Relaxed point defects in SnSiO4 (I41/amd)

Each is one defect in a periodic cell, named by the atoms that it adds and removes. Nearby atoms may have rearranged, and its site needn't be the most stable one. Unless it was free, the lattice is the bulk crystal's, which may come from another functional.

Si in place of one O atom (O63Si17Sn16, charge +6), loosely relaxed in r2SCAN:
96
Lattice="6.4689 -6.4689 6.0648 6.4689 6.4689 6.0648 -6.4689 -6.4689 6.0648" pbc="T T T"
O 1.028 -1.44 2.502
Si -0.069 -1.516 3.74
Sn 3.289 1.637 3.806
O 3.183 -2.822 4.153
O 3.175 -0.415 4.214
O -0.098 -2.824 4.655
O -0.03 -0.398 4.917
Sn 0.004 -4.816 5.262
Si 3.174 -1.632 5.294
O 2.167 -4.741 5.619
O -2.021 -4.831 5.731
O 4.45 1.584 5.698
O -4.438 -4.919 5.783
O 2.061 1.729 5.761
O 4.755 -5.217 6.346
O 4.386 -1.715 6.39
O 1.971 -1.644 6.385
Sn 6.761 4.572 6.628
Si 3.175 -4.749 6.828
Sn 6.454 -1.58 6.786
Si 3.281 1.6 6.828
Si -3.205 -4.852 6.861
Sn -0.012 -1.585 6.857
O 0.111 -5.962 7.172
O 0.031 -3.597 7.169
O 6.509 0.417 7.176
O 6.629 -3.62 7.299
O 6.359 2.785 7.302
Si 4.777 -6.398 7.663
O 3.144 -6.128 7.848
O -3.135 -6.078 7.907
O 3.195 0.405 7.909
O 3.192 -3.664 7.989
O -3.233 -3.647 7.971
O 3.421 2.775 7.958
Si 0.005 -4.776 8.299
Sn 3.24 -1.59 8.307
Si 6.439 1.535 8.339
Sn -3.272 -8.047 8.375
Sn 2.977 -8.327 8.541
O -1.283 -8.057 8.739
O 5.084 -7.718 8.737
O 5.294 -1.464 8.673
O 1.048 -8.107 8.793
O 5.306 -5.28 8.818
Si 6.591 -4.226 8.778
O 1.233 -1.573 8.767
O 7.749 -1.595 8.768
O -1.175 -1.525 8.796
O 7.773 -5.065 9.426
O 1.188 -4.86 9.421
O -1.181 -4.818 9.404
O 7.642 1.54 9.433
O 5.285 1.432 9.477
Sn 9.641 1.635 9.675
Si 6.487 -1.614 9.761
Si -0.161 -8.081 9.889
Si 0.048 -1.549 9.857
Sn 3.289 1.545 9.897
Sn 3.122 -4.81 9.961
O 6.28 -3.26 10.157
O 3.327 -2.821 10.226
O 3.213 -9.316 10.334
O 3.138 -6.889 10.257
O 3.262 -0.435 10.266
O 9.846 -2.752 10.368
O 9.77 -0.303 10.354
O -0.067 -6.889 10.949
O 0.041 -2.831 10.908
O -0.106 -9.269 10.994
O 6.621 -0.656 11.039
O 0.155 -0.394 11.079
Sn 0.116 -11.231 11.278
Sn -0.027 -4.915 11.323
Si 3.413 -1.635 11.333
Si 3.219 -8.065 11.42
Si 9.792 -1.52 11.419
Sn 6.56 -4.938 11.577
O 4.464 -4.881 11.667
O 2.021 -4.784 11.797
O 4.628 -1.715 12.355
O 2.009 -8.07 12.475
O 4.446 -8.069 12.485
O 2.239 -1.665 12.476
O 11.132 -1.258 12.537
O 8.649 -1.697 12.591
Si 3.275 -4.844 12.842
Sn 6.498 -1.499 12.992
O 6.459 -3.595 13.254
O 6.445 -6.006 13.381
O 3.295 -6.043 13.95
O 3.279 -3.634 13.938
Sn 3.276 -8.087 14.424
Si 6.456 -4.766 14.44
O 7.703 -4.726 15.493
O 5.275 -4.808 15.609

Si in place of one O atom (O63Si17Sn16, charge +3, atomic moments summing to 0.8 μB), loosely relaxed in r2SCAN:
96
Lattice="6.4689 -6.4689 6.0648 6.4689 6.4689 6.0648 -6.4689 -6.4689 6.0648" pbc="T T T"
O 1.154 -1.63 2.671
Si -0.05 -1.546 3.765
Sn 3.222 1.621 3.785
O 3.207 -0.441 4.209
O 3.294 -2.882 4.253
O -0.127 -2.79 4.798
O -0.035 -0.368 4.879
Sn -0.014 -4.818 5.281
Si 3.216 -1.643 5.312
O -4.443 -4.919 5.738
O -2.037 -4.841 5.727
O 2.135 -4.843 5.669
O 2.008 1.632 5.718
O 4.413 1.597 5.692
O 4.675 -5.239 6.086
O 4.411 -1.655 6.431
O 1.992 -1.645 6.368
Sn 6.787 4.633 6.65
Si -3.229 -4.85 6.835
Si 3.232 -4.818 6.823
Sn -0.018 -1.588 6.803
Si 3.218 1.602 6.8
Sn 6.456 -1.65 6.855
O 0.067 -6.026 7.199
O 6.529 -3.771 7.174
O 0.028 -3.626 7.19
O 6.399 2.751 7.206
O 6.449 0.358 7.259
Si 5.078 -6.559 7.37
O -3.234 -6.053 7.93
O 3.442 -6.141 7.883
O 3.213 -3.673 7.925
O -3.237 -3.649 7.94
O 3.209 0.413 7.905
O 3.284 2.815 7.897
Si 0.024 -4.826 8.305
Sn 3.239 -1.61 8.321
Si 6.419 1.564 8.327
Sn -3.238 -8.057 8.38
Si 6.388 -4.833 8.398
Sn 3.029 -8.23 8.497
O -1.265 -8.049 8.749
O 7.696 -1.666 8.742
O 1.219 -1.593 8.715
O 1.085 -8.075 8.772
O 5.12 -7.783 8.751
O 5.286 -1.681 8.764
O -1.209 -1.581 8.769
O 1.246 -4.889 9.383
O 7.647 -4.916 9.407
O -1.182 -4.826 9.409
O 5.231 1.606 9.425
O 7.618 1.667 9.425
O 5.214 -4.679 9.529
Sn 9.618 1.613 9.724
Si 0.031 -1.561 9.814
Si -0.114 -8.042 9.87
Si 6.509 -1.617 9.851
Sn 3.245 1.582 9.857
Sn 3.202 -4.801 9.981
O 3.275 -0.408 10.241
O 3.201 -9.299 10.299
O 3.135 -6.873 10.281
O 3.24 -2.795 10.255
O 9.741 -2.801 10.331
O 9.675 -0.372 10.273
O 0.073 -2.81 10.891
O 6.545 -0.377 10.906
O 0.123 -0.346 10.912
O -0.087 -9.247 10.962
O -0.048 -6.864 10.961
O 6.568 -2.798 10.971
Sn 0.083 -11.231 11.22
Sn -0.049 -4.879 11.326
Si 3.392 -1.598 11.329
Si 3.199 -8.069 11.4
Sn 6.452 -4.814 11.414
Si 9.683 -1.565 11.37
O 1.975 -4.799 11.803
O 4.401 -4.85 11.822
O 4.571 -1.58 12.405
O 10.956 -1.407 12.437
O 1.99 -8.115 12.465
O 4.413 -8.056 12.478
O 2.251 -1.635 12.487
O 8.556 -1.599 12.554
Si 3.187 -4.834 12.893
Sn 6.507 -1.589 12.858
O 6.431 -6.035 13.32
O 6.421 -3.615 13.316
O 3.175 -6.049 13.974
O 3.205 -3.626 13.988
Sn 3.241 -8.094 14.403
Si 6.426 -4.823 14.395
O 7.672 -4.756 15.461
O 5.236 -4.84 15.551

Si in place of one O atom (O63Si17Sn16, charge +5, atomic moments summing to 0.6 μB), loosely relaxed in r2SCAN:
96
Lattice="6.4689 -6.4689 6.0648 6.4689 6.4689 6.0648 -6.4689 -6.4689 6.0648" pbc="T T T"
O 1.112 -1.549 2.618
Si -0.047 -1.55 3.77
Sn 3.293 1.627 3.801
O 3.227 -2.851 4.19
O 3.212 -0.425 4.223
O -0.102 -2.827 4.741
O -0.023 -0.411 4.933
Sn 0.003 -4.836 5.271
Si 3.196 -1.642 5.302
O 2.17 -4.805 5.636
O -2.029 -4.849 5.726
O 4.456 1.607 5.703
O -4.452 -4.932 5.792
O 2.063 1.698 5.751
O 4.77 -5.211 6.301
O 4.4 -1.702 6.405
O 1.983 -1.646 6.383
Sn 6.727 4.724 6.664
Si 3.207 -4.807 6.832
Sn -0.018 -1.61 6.847
Sn 6.458 -1.544 6.792
Si 3.283 1.601 6.825
Si -3.212 -4.865 6.857
O 0.093 -5.979 7.194
O 0.04 -3.618 7.176
O 6.503 0.46 7.184
O 6.619 -3.598 7.312
O 6.404 2.846 7.279
Si 4.943 -6.428 7.617
O 3.239 -6.171 7.855
O -3.121 -6.085 7.917
O 3.198 0.406 7.91
O 3.378 2.784 7.945
O -3.249 -3.656 7.958
O 3.19 -3.686 7.963
Si 0.016 -4.784 8.314
Sn 3.223 -1.599 8.307
Si 6.443 1.603 8.327
Sn -3.271 -8.065 8.39
Sn 3.007 -8.29 8.499
O -1.268 -8.061 8.744
O 1.22 -1.596 8.748
O 5.273 -1.453 8.677
O 7.73 -1.547 8.748
O 1.07 -8.095 8.801
O 5.108 -7.758 8.78
Si 6.574 -4.219 8.785
O -1.188 -1.577 8.78
O 5.263 -5.243 8.86
O 7.754 -5.08 9.422
O 1.21 -4.861 9.418
O -1.171 -4.791 9.418
O 7.641 1.581 9.432
O 5.278 1.496 9.458
Sn 9.642 1.619 9.676
Si 0.035 -1.557 9.847
Si 6.474 -1.587 9.752
Si -0.135 -8.058 9.898
Sn 3.163 -4.826 9.931
Sn 3.276 1.558 9.887
O 6.316 -3.236 10.166
O 3.32 -2.822 10.211
O 3.202 -9.314 10.314
O 3.142 -6.886 10.259
O 9.767 -2.77 10.338
O 3.251 -0.43 10.266
O 9.744 -0.336 10.321
O -0.064 -6.852 10.95
O 0.061 -2.79 10.941
O -0.093 -9.251 11.001
O 6.582 -0.61 11.02
O 0.113 -0.356 10.988
Sn 0.102 -11.229 11.281
Sn -0.003 -4.853 11.346
Si 3.39 -1.639 11.33
Si 3.214 -8.071 11.401
Si 9.722 -1.546 11.406
Sn 6.559 -4.954 11.596
O 4.482 -4.87 11.668
O 2.046 -4.786 11.784
O 4.627 -1.741 12.332
O 2.008 -8.072 12.47
O 4.435 -8.077 12.475
O 8.542 -1.709 12.547
O 2.234 -1.645 12.488
O 10.985 -1.356 12.536
Si 3.286 -4.838 12.834
Sn 6.483 -1.51 13.002
O 6.458 -3.605 13.26
O 6.442 -6.025 13.396
O 3.298 -6.042 13.938
O 3.293 -3.635 13.941
Sn 3.268 -8.09 14.407
Si 6.451 -4.776 14.444
O 7.697 -4.717 15.495
O 5.265 -4.791 15.6

Sn in place of one O atom (O63Si16Sn17, charge +2), loosely relaxed in r2SCAN:
96
Lattice="6.4689 -6.4689 6.0648 6.4689 6.4689 6.0648 -6.4689 -6.4689 6.0648" pbc="T T T"
O 1.233 -1.715 2.776
O -1.319 -1.492 2.873
Si 0.011 -1.61 3.838
Sn 3.241 1.624 3.793
O 3.25 -0.431 4.224
O 3.329 -2.872 4.255
O -0.04 -2.822 4.907
O 0.042 -0.37 4.89
Sn -0.013 -4.834 5.315
Si 3.248 -1.64 5.32
O -4.486 -4.933 5.75
O -2.061 -4.845 5.723
O 2.084 -4.83 5.688
O 2.028 1.616 5.737
O 4.434 1.611 5.696
O 4.589 -5.009 5.893
O 4.447 -1.654 6.424
O 2.029 -1.642 6.387
Sn 6.886 4.451 6.67
Si -3.257 -4.862 6.83
Si 3.223 -4.809 6.814
Sn 0.002 -1.599 6.817
Sn 6.479 -1.628 6.829
Si 3.242 1.593 6.809
O 0.036 -6.019 7.208
O 0.022 -3.621 7.237
O 6.549 -3.645 7.182
O 6.453 2.619 7.184
O 6.43 0.302 7.292
Sn 5.468 -6.538 7.352
O -3.252 -6.059 7.938
O 3.367 -6.092 7.882
O 3.214 -3.66 7.932
O -3.243 -3.649 7.91
O 3.259 0.396 7.905
O 3.261 2.786 7.921
Si 0.016 -4.827 8.318
Sn 3.243 -1.616 8.324
Sn 3.113 -8.201 8.392
Sn -3.209 -8.072 8.4
Si 6.451 1.496 8.36
Si 6.437 -4.607 8.468
O -1.222 -8.04 8.742
O 1.151 -8.049 8.749
O -1.214 -1.61 8.745
O 1.218 -1.566 8.721
O 5.277 -1.694 8.782
O 7.696 -1.646 8.753
O 1.227 -4.89 9.406
O -1.191 -4.843 9.416
O 5.257 1.637 9.441
O 7.653 1.632 9.433
O 7.684 -4.808 9.453
O 5.241 -4.594 9.575
Si -0.044 -8.023 9.84
Si 0.01 -1.534 9.809
Sn 3.26 1.605 9.848
Sn 9.655 1.604 9.779
Sn 3.208 -4.812 9.949
Si 6.502 -1.603 9.855
O 3.163 -9.292 10.285
O 3.151 -6.855 10.269
O 3.233 -2.8 10.257
O 9.703 -2.813 10.277
O 3.278 -0.397 10.25
O 9.698 -0.388 10.288
O 0.018 -0.277 10.824
O -0.021 -9.221 10.93
O 0.093 -2.812 10.856
O 6.511 -0.359 10.893
O -0.022 -6.858 10.952
O 6.563 -2.789 10.962
Sn 0.073 -11.194 11.143
Sn -0.029 -4.883 11.306
Si 3.419 -1.6 11.321
Si 3.221 -8.06 11.369
Sn 6.468 -4.812 11.432
Si 9.631 -1.607 11.359
O 4.417 -4.864 11.832
O 1.995 -4.813 11.807
O 4.44 -8.056 12.444
O 4.596 -1.575 12.398
O 2.023 -8.078 12.464
O 2.314 -1.664 12.5
O 8.459 -1.606 12.488
O 10.792 -1.607 12.501
Si 3.207 -4.846 12.904
Sn 6.503 -1.586 12.866
O 6.447 -6.044 13.316
O 6.447 -3.618 13.295
O 3.198 -6.055 13.992
O 3.217 -3.637 13.998
Sn 3.24 -8.098 14.384
Si 6.45 -4.822 14.369
O 7.694 -4.758 15.432
O 5.248 -4.781 15.486

Sn in place of one O atom (O63Si16Sn17, charge +4), loosely relaxed in r2SCAN:
96
Lattice="6.4689 -6.4689 6.0648 6.4689 6.4689 6.0648 -6.4689 -6.4689 6.0648" pbc="T T T"
O 1.146 -1.688 2.645
O -1.308 -1.475 2.843
Si 0.005 -1.663 3.81
Sn 3.286 1.589 3.802
O 3.253 -2.887 4.214
O 3.199 -0.458 4.188
O -0.012 -2.863 4.87
O 0.047 -0.44 4.885
Sn -0.011 -4.839 5.324
Si 3.207 -1.658 5.291
O 2.103 -4.878 5.667
O -2.063 -4.849 5.717
O 4.452 1.558 5.712
O -4.506 -4.91 5.764
O 2.04 1.63 5.757
O 4.662 -4.956 6.004
O 4.413 -1.662 6.388
O 2.005 -1.637 6.383
Sn 6.629 4.646 6.631
Sn 6.433 -1.603 6.71
Si -3.262 -4.876 6.828
Si 3.226 -4.802 6.803
Sn -0.008 -1.631 6.824
Si 3.261 1.589 6.824
O 0.04 -6.008 7.227
O 0.018 -3.633 7.229
O 6.42 2.745 7.211
O 6.523 -3.595 7.334
O 6.527 0.35 7.257
Sn 5.557 -6.083 7.779
O -3.209 -6.089 7.91
O 3.391 -6.086 7.884
O -3.249 -3.667 7.918
O 3.164 -3.651 7.921
O 3.229 0.398 7.919
O 3.304 2.786 7.932
Si 0.015 -4.816 8.338
Sn 3.205 -1.606 8.303
Si 6.455 1.559 8.33
Sn 3.156 -8.189 8.376
Sn -3.261 -8.095 8.356
O -1.233 -8.081 8.742
O -1.201 -1.602 8.742
O 1.204 -1.581 8.725
O 5.242 -1.503 8.731
O 1.159 -8.074 8.754
O 7.628 -1.942 8.834
Si 6.737 -3.713 8.946
O 5.305 -4.763 9.275
O 1.22 -4.878 9.424
O -1.18 -4.845 9.434
O 5.277 1.56 9.448
O 7.651 1.584 9.423
O 7.739 -4.869 9.451
Sn 9.644 1.586 9.738
Si -0.048 -8.063 9.844
Si 0.012 -1.58 9.811
Sn 3.199 -4.804 9.917
Si 6.395 -1.479 9.851
Sn 3.268 1.603 9.852
O 3.272 -2.796 10.23
O 3.159 -9.291 10.281
O 3.158 -6.857 10.267
O 9.755 -2.841 10.282
O 3.229 -0.395 10.272
O 9.694 -0.426 10.261
O 6.368 -3.009 10.516
O -0.022 -9.265 10.941
O -0.025 -6.879 10.939
O 0.057 -2.824 10.887
O 0.044 -0.385 10.935
O 6.559 -0.431 11.012
Sn 0.067 -11.259 11.153
Sn -0.002 -4.878 11.339
Si 3.334 -1.608 11.339
Si 3.209 -8.065 11.372
Si 9.72 -1.637 11.372
Sn 6.512 -4.965 11.498
O 4.451 -4.879 11.737
O 2.025 -4.808 11.787
O 4.439 -8.079 12.441
O 4.575 -1.655 12.365
O 2.019 -8.075 12.501
O 2.159 -1.656 12.472
O 8.497 -1.669 12.475
O 10.937 -1.628 12.482
Si 3.245 -4.862 12.86
Sn 6.487 -1.541 12.995
O 6.451 -3.618 13.223
O 6.431 -6.046 13.323
O 3.228 -6.073 13.96
O 3.272 -3.657 13.958
Sn 3.264 -8.123 14.381
Si 6.446 -4.802 14.366
O 7.68 -4.774 15.434
O 5.252 -4.819 15.501

Sn in place of one O atom (O63Si16Sn17, charge +6), loosely relaxed in r2SCAN:
96
Lattice="6.4689 -6.4689 6.0648 6.4689 6.4689 6.0648 -6.4689 -6.4689 6.0648" pbc="T T T"
O 1.005 -1.447 2.48
O -1.381 -1.403 2.807
Si -0.037 -1.591 3.783
Sn 3.295 1.616 3.817
O 3.176 -2.84 4.164
O 3.149 -0.437 4.19
O -0.011 -2.864 4.729
O 0.014 -0.424 4.9
Sn -0.006 -4.839 5.279
Si 3.163 -1.638 5.29
O 2.097 -4.787 5.605
O -2.029 -4.833 5.721
O 4.455 1.556 5.705
O -4.448 -4.914 5.765
O 2.05 1.689 5.774
O 4.653 -5.032 6.122
O 4.381 -1.691 6.376
O 1.973 -1.625 6.392
Sn 6.792 4.471 6.588
Sn 6.411 -1.631 6.72
Si -3.215 -4.865 6.846
Si 3.111 -4.741 6.814
Si 3.275 1.607 6.832
Sn -0.016 -1.59 6.857
O 0.087 -5.974 7.188
O 0.02 -3.595 7.208
O 6.534 0.319 7.223
O 6.367 2.696 7.244
O 6.571 -3.679 7.259
Sn 5.15 -6.228 7.7
O -3.171 -6.091 7.898
O 3.147 -6.065 7.88
O 3.13 -3.618 7.938
O 3.228 0.415 7.92
O -3.216 -3.665 7.956
O 3.39 2.799 7.951
Si 0.008 -4.788 8.313
Sn 3.214 -1.58 8.303
Si 6.446 1.484 8.331
Sn -3.264 -8.062 8.371
Sn 3.02 -8.259 8.516
O -1.277 -8.064 8.716
O 5.28 -1.512 8.698
O 1.073 -8.089 8.767
O 7.656 -2.052 8.842
O -1.191 -1.514 8.797
O 1.214 -1.512 8.76
Si 6.758 -3.833 8.875
O 5.319 -4.892 9.135
O -1.183 -4.856 9.414
O 1.194 -4.871 9.43
O 7.655 1.542 9.397
O 7.772 -4.927 9.454
O 5.288 1.461 9.467
Sn 9.64 1.611 9.691
Si -0.139 -8.068 9.847
Si 6.42 -1.568 9.842
Si 0.034 -1.532 9.85
Sn 3.157 -4.798 9.944
Sn 3.29 1.57 9.876
O 3.299 -2.806 10.214
O 3.158 -9.307 10.33
O 3.119 -6.879 10.281
O 3.253 -0.415 10.263
O 9.715 -0.371 10.304
O 6.29 -3.127 10.428
O 9.862 -2.797 10.357
O -0.085 -9.261 10.946
O -0.063 -6.901 10.939
O 0.069 -2.846 10.853
O 6.672 -0.52 11.002
O 0.136 -0.391 11.1
Sn 0.128 -11.217 11.194
Sn -0.02 -4.935 11.304
Si 3.419 -1.623 11.317
Si 3.196 -8.069 11.424
Si 9.81 -1.567 11.408
Sn 6.531 -4.947 11.525
O 4.442 -4.893 11.704
O 2.005 -4.781 11.798
O 4.668 -1.665 12.298
O 2.001 -8.086 12.53
O 4.439 -8.084 12.472
O 2.26 -1.682 12.476
O 11.153 -1.411 12.491
O 8.645 -1.672 12.566
Si 3.25 -4.863 12.85
Sn 6.527 -1.511 12.975
O 6.461 -3.592 13.238
O 6.422 -6.012 13.34
O 3.274 -3.648 13.945
O 3.243 -6.072 13.956
Sn 3.27 -8.119 14.419
Si 6.449 -4.774 14.392
O 7.696 -4.753 15.453
O 5.27 -4.824 15.561

Sn in place of one O atom (O63Si16Sn17, charge +3, atomic moments summing to 0.9 μB), loosely relaxed in r2SCAN:
96
Lattice="6.4689 -6.4689 6.0648 6.4689 6.4689 6.0648 -6.4689 -6.4689 6.0648" pbc="T T T"
O 1.179 -1.69 2.688
O -1.328 -1.501 2.819
Si -0.01 -1.609 3.814
Sn 3.265 1.621 3.797
O 3.292 -2.866 4.239
O 3.219 -0.434 4.217
O -0.035 -2.818 4.883
O 0.031 -0.372 4.863
Sn -0.018 -4.836 5.307
Si 3.234 -1.64 5.318
O -4.473 -4.929 5.749
O -2.052 -4.844 5.725
O 2.063 -4.816 5.676
O 2.029 1.618 5.74
O 4.435 1.603 5.694
O 4.572 -4.973 5.915
O 4.44 -1.664 6.417
O 2.023 -1.639 6.397
Sn 6.858 4.457 6.671
Si -3.246 -4.855 6.833
Si 3.183 -4.778 6.81
Sn 0.002 -1.604 6.821
Sn 6.474 -1.62 6.819
Si 3.244 1.591 6.81
O 0.048 -6.023 7.204
O 6.562 -3.66 7.167
O 0.023 -3.619 7.24
O 6.409 2.644 7.196
O 6.441 0.319 7.28
Sn 5.353 -6.467 7.358
O -3.241 -6.051 7.942
O 3.342 -6.093 7.858
O 3.182 -3.655 7.95
O -3.235 -3.643 7.915
O 3.267 0.399 7.908
O 3.275 2.787 7.922
Si 0.021 -4.832 8.316
Sn 3.244 -1.607 8.328
Sn 3.088 -8.219 8.433
Sn -3.21 -8.062 8.393
Si 6.448 1.502 8.36
Si 6.493 -4.561 8.481
O 1.134 -8.053 8.746
O -1.233 -8.04 8.745
O 1.22 -1.537 8.747
O 5.286 -1.707 8.772
O 7.7 -1.669 8.752
O -1.208 -1.583 8.767
O 1.227 -4.898 9.411
O -1.18 -4.846 9.42
O 7.656 1.633 9.42
O 7.71 -4.822 9.454
O 5.238 -4.67 9.499
O 5.262 1.618 9.452
Si -0.059 -8.032 9.84
Si 0.015 -1.535 9.83
Sn 9.653 1.609 9.768
Si 6.506 -1.615 9.855
Sn 3.266 1.599 9.854
Sn 3.195 -4.804 9.959
O 3.293 -0.4 10.247
O 3.165 -9.296 10.297
O 3.166 -6.858 10.262
O 3.244 -2.8 10.27
O 9.729 -2.815 10.284
O 9.707 -0.38 10.3
O -0.026 -9.232 10.928
O 0.099 -2.817 10.876
O 6.532 -0.383 10.908
O 0.025 -0.323 10.939
O -0.023 -6.871 10.957
O 6.55 -2.817 10.954
Sn 0.087 -11.199 11.148
Sn -0.029 -4.898 11.309
Si 3.413 -1.593 11.328
Si 3.222 -8.058 11.379
Si 9.681 -1.609 11.36
Sn 6.475 -4.832 11.451
O 4.416 -4.859 11.804
O 1.989 -4.804 11.814
O 4.584 -1.583 12.414
O 2.02 -8.07 12.466
O 4.443 -8.054 12.452
O 2.272 -1.605 12.488
O 8.526 -1.626 12.512
O 10.909 -1.601 12.463
Si 3.214 -4.84 12.897
Sn 6.518 -1.588 12.856
O 6.44 -6.044 13.303
O 6.448 -3.617 13.306
O 3.212 -6.048 13.989
O 3.221 -3.623 13.981
Sn 3.245 -8.093 14.388
Si 6.45 -4.83 14.371
O 7.694 -4.796 15.438
O 5.256 -4.819 15.504

Sn in place of one O atom (O63Si16Sn17, charge +5, atomic moments summing to 0.8 μB), loosely relaxed in r2SCAN:
96
Lattice="6.4689 -6.4689 6.0648 6.4689 6.4689 6.0648 -6.4689 -6.4689 6.0648" pbc="T T T"
O 1.097 -1.611 2.578
O -1.328 -1.42 2.815
Si -0.007 -1.627 3.801
Sn 3.285 1.602 3.808
O 3.227 -2.869 4.196
O 3.177 -0.45 4.19
O -0.025 -2.86 4.814
O 0.036 -0.431 4.894
Sn -0.013 -4.842 5.302
Si 3.191 -1.65 5.293
O 2.095 -4.837 5.633
O -2.05 -4.844 5.719
O 4.456 1.556 5.708
O -4.48 -4.909 5.766
O 2.048 1.66 5.763
O 4.656 -5.003 6.076
O 4.4 -1.676 6.388
O 1.991 -1.631 6.386
Sn 6.708 4.565 6.619
Sn 6.427 -1.618 6.722
Si -3.242 -4.873 6.839
Si 3.159 -4.775 6.809
Sn -0.012 -1.616 6.837
Si 3.272 1.602 6.826
O 0.064 -5.992 7.209
O 0.018 -3.617 7.22
O 6.535 0.333 7.244
O 6.393 2.717 7.22
O 6.544 -3.642 7.297
Sn 5.352 -6.158 7.713
O -3.195 -6.093 7.906
O 3.271 -6.081 7.882
O -3.233 -3.669 7.941
O 3.135 -3.635 7.926
O 3.227 0.412 7.92
O 3.353 2.802 7.934
Si 0.011 -4.804 8.328
Sn 3.208 -1.591 8.304
Si 6.451 1.523 8.329
Sn 3.089 -8.211 8.443
Sn -3.258 -8.082 8.366
O -1.251 -8.071 8.729
O 1.207 -1.547 8.741
O 5.259 -1.507 8.717
O 1.118 -8.084 8.764
O 7.643 -1.983 8.829
O -1.199 -1.561 8.77
Si 6.723 -3.791 8.911
O 5.288 -4.822 9.199
O -1.182 -4.852 9.425
O 1.209 -4.878 9.428
O 7.652 1.579 9.408
O 7.744 -4.907 9.452
O 5.283 1.514 9.457
Sn 9.639 1.597 9.709
Si -0.091 -8.064 9.849
Si 0.021 -1.559 9.83
Si 6.412 -1.523 9.843
Sn 3.182 -4.799 9.928
Sn 3.279 1.589 9.861
O 3.284 -2.799 10.22
O 3.172 -9.294 10.295
O 3.145 -6.868 10.272
O 9.805 -2.819 10.323
O 3.236 -0.402 10.267
O 9.701 -0.397 10.279
O 6.333 -3.069 10.469
O -0.057 -9.263 10.946
O -0.042 -6.889 10.943
O 0.067 -2.834 10.876
O 6.617 -0.473 11.004
O 0.083 -0.388 11.016
Sn 0.096 -11.237 11.176
Sn -0.008 -4.905 11.322
Si 3.375 -1.613 11.327
Si 3.206 -8.067 11.395
Si 9.764 -1.598 11.39
Sn 6.525 -4.956 11.515
O 4.452 -4.885 11.719
O 2.02 -4.794 11.79
O 4.622 -1.658 12.328
O 2.012 -8.086 12.509
O 4.439 -8.08 12.458
O 2.206 -1.665 12.475
O 8.565 -1.671 12.52
O 11.033 -1.501 12.494
Si 3.253 -4.862 12.853
Sn 6.507 -1.526 12.985
O 6.456 -3.606 13.232
O 6.429 -6.031 13.334
O 3.235 -6.072 13.955
O 3.282 -3.652 13.951
Sn 3.263 -8.123 14.399
Si 6.448 -4.788 14.38
O 7.688 -4.759 15.444
O 5.262 -4.825 15.534
